Relaxed structures: Fm-3m Cs2GeF6(110) on Fm-3m SrCl2(110)

2 cells of Cs2GeF6(110) on 3 of SrCl2(110), with [001] along [1-1-2]; the film is strained by −3.5% and −3.5% in the plane and +3.4% along its normal. The learned potential PET-MAD placed the film on the substrate, for up to three pairs of terminations. DFT then relaxed up to 6 Å on each side of the interface, with the rest of the substrate held and the rest of the film rigid, and the same atoms of each slab alone.

The interface (48 Cl, 24 Cs, 72 F, 12 Ge and 24 Sr atoms), relaxed in r2SCAN+rVV10:
180
Lattice="4.923 6.9622 0 -9.846 6.9622 0 0 0 51.2" pbc="T T F"
Cl -0.002 1.791 6.515
Cl -4.925 5.178 6.519
Cl -0.002 5.179 6.519
Cl -4.925 8.754 6.515
Cl -0.002 8.754 6.515
Cl -4.925 12.141 6.519
Sr -2.466 3.483 6.828
Sr 2.457 3.483 6.828
Sr -2.466 10.446 6.828
Sr 0.001 0.003 8.938
Sr -4.922 6.965 8.938
Sr 0.001 6.965 8.938
Cl -7.383 5.247 9.095
Cl -2.46 5.247 9.095
Cl 2.463 5.247 9.095
Cl -7.384 8.681 9.093
Cl -2.461 8.681 9.093
Cl 2.462 8.682 9.093
Cl 0 1.741 11.519
Sr -2.462 3.481 11.519
Sr 2.462 3.481 11.519
Cl -4.923 5.222 11.519
Cl 0 5.222 11.519
Cl -4.923 8.703 11.519
Cl 0 8.703 11.519
Sr -2.462 10.443 11.519
Cl -4.923 12.184 11.519
Sr 0 0 13.98
Cl -2.462 1.74 13.98
Cl -7.385 5.222 13.98
Cl -2.462 5.222 13.98
Cl 2.462 5.222 13.98
Sr -4.923 6.962 13.98
Sr 0 6.962 13.98
Cl -7.384 8.703 13.98
Cl -2.461 8.703 13.98
Cl 0 1.741 16.442
Sr -2.462 3.481 16.442
Sr 2.462 3.481 16.442
Cl -4.923 5.222 16.442
Cl 0 5.222 16.442
Cl -4.923 8.703 16.442
Cl 0 8.703 16.442
Sr -2.462 10.443 16.442
Cl -4.923 12.184 16.442
Sr 0 0 18.903
Cl -2.462 1.74 18.903
Cl -7.384 5.222 18.903
Cl -2.462 5.222 18.903
Cl 2.462 5.222 18.903
Sr -4.923 6.962 18.903
Sr 0 6.962 18.903
Cl -7.384 8.703 18.903
Cl -2.461 8.703 18.903
Cl -4.818 5.127 21.246
Cl -0.049 5.259 21.34
Cl -5.041 8.709 21.287
Cl 0 8.771 21.288
Sr -2.362 3.452 21.43
Sr -2.507 10.448 21.38
Cl -5.02 12.143 21.392
Cl 0.161 1.659 21.515
Sr 2.408 3.51 21.484
Sr -4.842 6.855 23.474
Cl -7.318 5.309 23.658
Sr -0.064 7.197 23.674
Cl -2.616 8.653 23.699
Cl 2.528 8.652 23.729
Cl 2.15 5.152 23.939
Sr -5.074 13.667 23.894
Cl -2.349 5.243 24.131
Cl -6.884 8.582 24.53
F 0.148 8.498 25.851
F -4.476 12.413 26.003
F 3.407 6.953 26.096
F -1.81 10.207 26.12
Cs -1.837 2.763 27.034
F -4.513 3.829 27.128
Cs -4.461 9.462 27.073
Ge -0.708 9.379 27.223
Cs 0.664 5.864 27.337
Cs -6.672 6.017 27.253
F -6.513 11.64 27.347
F -9.318 7.568 27.425
F -1.773 7.938 27.382
Ge -5.465 13.091 27.382
F 0.468 8.625 28.383
F 3.326 6.842 28.648
F -1.573 10.158 28.619
F -4.404 12.264 28.575
F 0.45 3.496 29.216
F -1.62 4.979 29.218
F -4.454 7 29.208
F -6.53 8.48 29.222
F -1.629 2.779 30.504
Cs -4.321 4.155 30.462
Ge -0.581 4.238 30.503
F 0.473 5.704 30.472
F -6.531 6.267 30.484
Ge -5.486 7.736 30.497
Cs -1.763 7.794 30.506
F -4.445 9.204 30.493
Cs -6.665 11.276 30.521
Cs -9.208 7.699 30.56
F 0.453 3.516 31.794
F -1.587 4.985 31.795
F -4.47 6.997 31.794
F -6.51 8.466 31.795
F 3.334 6.728 32.431
F 0.453 8.738 32.43
F -1.589 10.209 32.431
F -4.47 12.219 32.43
Cs -1.768 2.558 33.727
F -4.458 3.991 33.728
Cs 0.632 5.939 33.727
Cs -6.691 6.039 33.727
F -9.381 7.472 33.728
F -1.602 7.99 33.727
Cs -4.291 9.42 33.727
Ge -0.568 9.472 33.727
F -6.525 11.471 33.727
Ge -5.491 12.953 33.727
F 3.336 6.725 35.024
F 0.453 8.738 35.022
F -1.587 10.206 35.024
F -4.47 12.219 35.022
F 0.453 3.516 35.659
F -1.589 4.987 35.66
F -4.47 6.997 35.659
F -6.512 8.468 35.66
F -1.602 2.768 36.956
Cs -4.291 4.199 36.955
Ge -0.568 4.25 36.956
F 0.465 5.732 36.957
F -6.525 6.249 36.956
Cs -9.213 7.68 36.955
Ge -5.491 7.731 36.956
Cs -1.768 7.78 36.956
F -4.458 9.213 36.957
Cs -6.691 11.261 36.956
F 0.453 3.516 38.251
F -1.587 4.985 38.253
F -4.47 6.997 38.251
F -6.51 8.466 38.253
F 3.334 6.728 38.889
F 0.453 8.738 38.888
F -1.589 10.209 38.889
F -4.47 12.219 38.888
Cs -1.748 2.576 40.19
F -4.443 3.977 40.196
Cs 0.614 5.922 40.188
Cs -6.671 6.058 40.19
F -9.366 7.458 40.196
F -1.615 8.008 40.196
Cs -4.31 9.403 40.188
Ge -0.567 9.474 40.181
F -6.538 11.489 40.196
Ge -5.49 12.955 40.181
F 3.324 6.727 41.472
F 0.464 8.737 41.47
F -1.599 10.208 41.472
F -4.459 12.218 41.47
F 0.464 3.514 42.139
F -1.612 4.986 42.137
F -4.459 6.995 42.139
F -6.535 8.467 42.137
F -1.619 2.775 43.398
Cs -4.281 4.224 43.435
F 0.474 5.727 43.394
F -6.542 6.256 43.398
Cs -9.204 7.705 43.435
Cs -1.78 7.756 43.429
F -4.449 9.208 43.394
Cs -6.703 11.238 43.429
Ge -0.573 4.252 43.452
Ge -5.496 7.733 43.452
F 0.498 3.493 44.662
F -1.643 5.01 44.663
F -4.425 6.974 44.662
F -6.566 8.491 44.663

The strained slab of Fm-3m Cs2GeF6(110) alone (24 Cs, 72 F and 12 Ge atoms), relaxed in r2SCAN+rVV10:
108
Lattice="4.923 6.9622 0 -9.846 6.9622 0 0 0 32" pbc="T T F"
F 3.27 6.753 6.679
F 0.488 8.717 6.68
F -1.653 10.234 6.679
F -4.435 12.198 6.68
Cs -1.79 2.537 7.913
F -4.46 3.988 7.948
Cs -6.713 6.018 7.913
Cs 0.632 5.966 7.906
F -9.383 7.469 7.948
F -1.63 7.997 7.945
Cs -4.291 9.448 7.906
Ge -0.583 9.475 7.891
F -6.553 11.478 7.945
Ge -5.506 12.956 7.891
F 3.302 6.728 9.204
F 0.454 8.738 9.204
F -1.621 10.209 9.204
F -4.469 12.219 9.204
F 0.453 3.518 9.868
F -1.609 4.989 9.869
F -4.47 6.999 9.868
F -6.532 8.47 9.869
F -1.624 2.788 11.143
F 0.469 5.72 11.142
F -6.547 6.269 11.143
F -4.454 9.201 11.142
Cs -4.318 4.184 11.153
Ge -0.577 4.254 11.158
Cs -9.241 7.665 11.153
Ge -5.5 7.735 11.158
Cs -1.759 7.8 11.152
Cs -6.682 11.281 11.152
F 0.444 3.519 12.451
F -1.596 4.987 12.452
F -4.479 7 12.451
F -6.519 8.469 12.452
F 3.325 6.731 13.088
F 0.444 8.741 13.087
F -1.598 10.212 13.088
F -4.479 12.222 13.087
Cs -1.777 2.561 14.384
F -4.467 3.994 14.385
Cs 0.623 5.942 14.384
Cs -6.7 6.042 14.384
F -9.39 7.475 14.385
F -1.611 7.993 14.384
Cs -4.3 9.423 14.384
Ge -0.578 9.475 14.384
F -6.534 11.474 14.384
Ge -5.501 12.956 14.384
F 3.327 6.728 15.681
F 0.444 8.741 15.68
F -1.596 10.209 15.681
F -4.479 12.222 15.68
F 0.444 3.519 16.316
F -1.598 4.99 16.317
F -4.479 7 16.316
F -6.521 8.471 16.317
F -1.611 2.771 17.613
Cs -4.3 4.201 17.612
Ge -0.578 4.253 17.613
F 0.456 5.734 17.614
F -6.534 6.252 17.613
Cs -9.223 7.682 17.612
Ge -5.501 7.734 17.613
Cs -1.777 7.783 17.613
F -4.467 9.215 17.614
Cs -6.7 11.264 17.613
F 0.444 3.519 18.908
F -1.596 4.987 18.91
F -4.479 7 18.908
F -6.519 8.469 18.91
F 3.325 6.731 19.546
F 0.444 8.741 19.545
F -1.598 10.212 19.546
F -4.479 12.222 19.545
Cs -1.757 2.579 20.847
Cs 0.604 5.925 20.845
Cs -6.68 6.06 20.847
Cs -4.319 9.406 20.845
Ge -0.577 9.477 20.838
Ge -5.5 12.958 20.838
F -4.453 3.979 20.854
F -9.376 7.46 20.854
F -1.624 8.011 20.853
F -6.547 11.492 20.853
F 3.314 6.729 22.129
F 0.454 8.74 22.128
F -1.609 10.211 22.129
F -4.469 12.221 22.128
F 0.454 3.517 22.796
F -1.621 4.989 22.794
F -4.469 6.998 22.796
F -6.544 8.47 22.794
F -1.629 2.777 24.055
Cs -4.29 4.227 24.092
Ge -0.583 4.255 24.109
F 0.465 5.729 24.051
F -6.551 6.258 24.055
Cs -9.213 7.708 24.092
Ge -5.506 7.736 24.109
Cs -1.789 7.759 24.086
F -4.458 9.21 24.051
Cs -6.712 11.24 24.086
F 0.489 3.496 25.319
F -1.653 5.013 25.321
F -4.434 6.977 25.319
F -6.576 8.494 25.321
